Relaxed point defects in BaHfP2O8 (C2/m)

Each is one defect in a periodic cell, named by the atoms that it adds and removes. Nearby atoms may have rearranged, and its site needn't be the most stable one. Unless it was free, the lattice is the bulk crystal's, which may come from another functional.

S in place of one P atom (Ba4Hf4O32P7S, charge -1), loosely relaxed in r2SCAN:
48
Lattice="-0.4642 5.312 7.8777 0.4642 5.312 -7.8777 -8.5495 5.312 0.0103" pbc="T T T"
S -5.751 9.579 -5.992
O -1.308 7.926 -4.747
O -5.693 10.405 -4.738
Ba 0.109 5.454 -3.922
Ba -3.991 7.759 -3.843
O -2.474 5.417 -3.117
O -6.758 7.939 -3.081
P -3.005 5.272 -1.705
P -7.262 8.03 -1.661
P -3.002 10.544 -1.719
P -7.28 13.338 -1.73
O -3.786 9.251 -1.559
O -3.753 3.932 -1.548
O -8.107 9.321 -1.474
O -3.952 11.752 -1.457
O -8.096 14.637 -1.512
O -3.975 6.432 -1.432
O -8.219 6.82 -1.426
O -8.207 12.13 -1.43
O -1.889 5.309 -0.657
O -6.15 13.319 -0.701
O -6.209 7.984 -0.58
O -1.912 10.641 -0.64
Hf -4.235 13.211 -0.057
Hf -0.03 0.079 -0.02
Hf -0.001 5.396 0.012
Hf -4.281 7.794 0.159
O -2.281 8.113 0.525
O -6.651 10.658 0.647
O -2.361 2.716 0.656
O -6.678 5.189 0.732
O -0.332 1.52 1.433
O -0.348 6.847 1.432
O -4.582 11.802 1.412
O -4.748 3.902 1.495
O -0.447 4.028 1.529
O -0.445 9.376 1.523
O -4.326 6.623 1.555
O -4.757 9.322 1.56
P -1.262 2.726 1.716
P -1.285 8.073 1.662
P -5.545 10.625 1.711
O -1.811 7.995 3.077
O -6.087 10.794 3.113
Ba -4.561 7.584 3.809
Ba -0.234 5.564 3.928
O -7.28 7.919 4.717
O -2.9 5.378 4.759
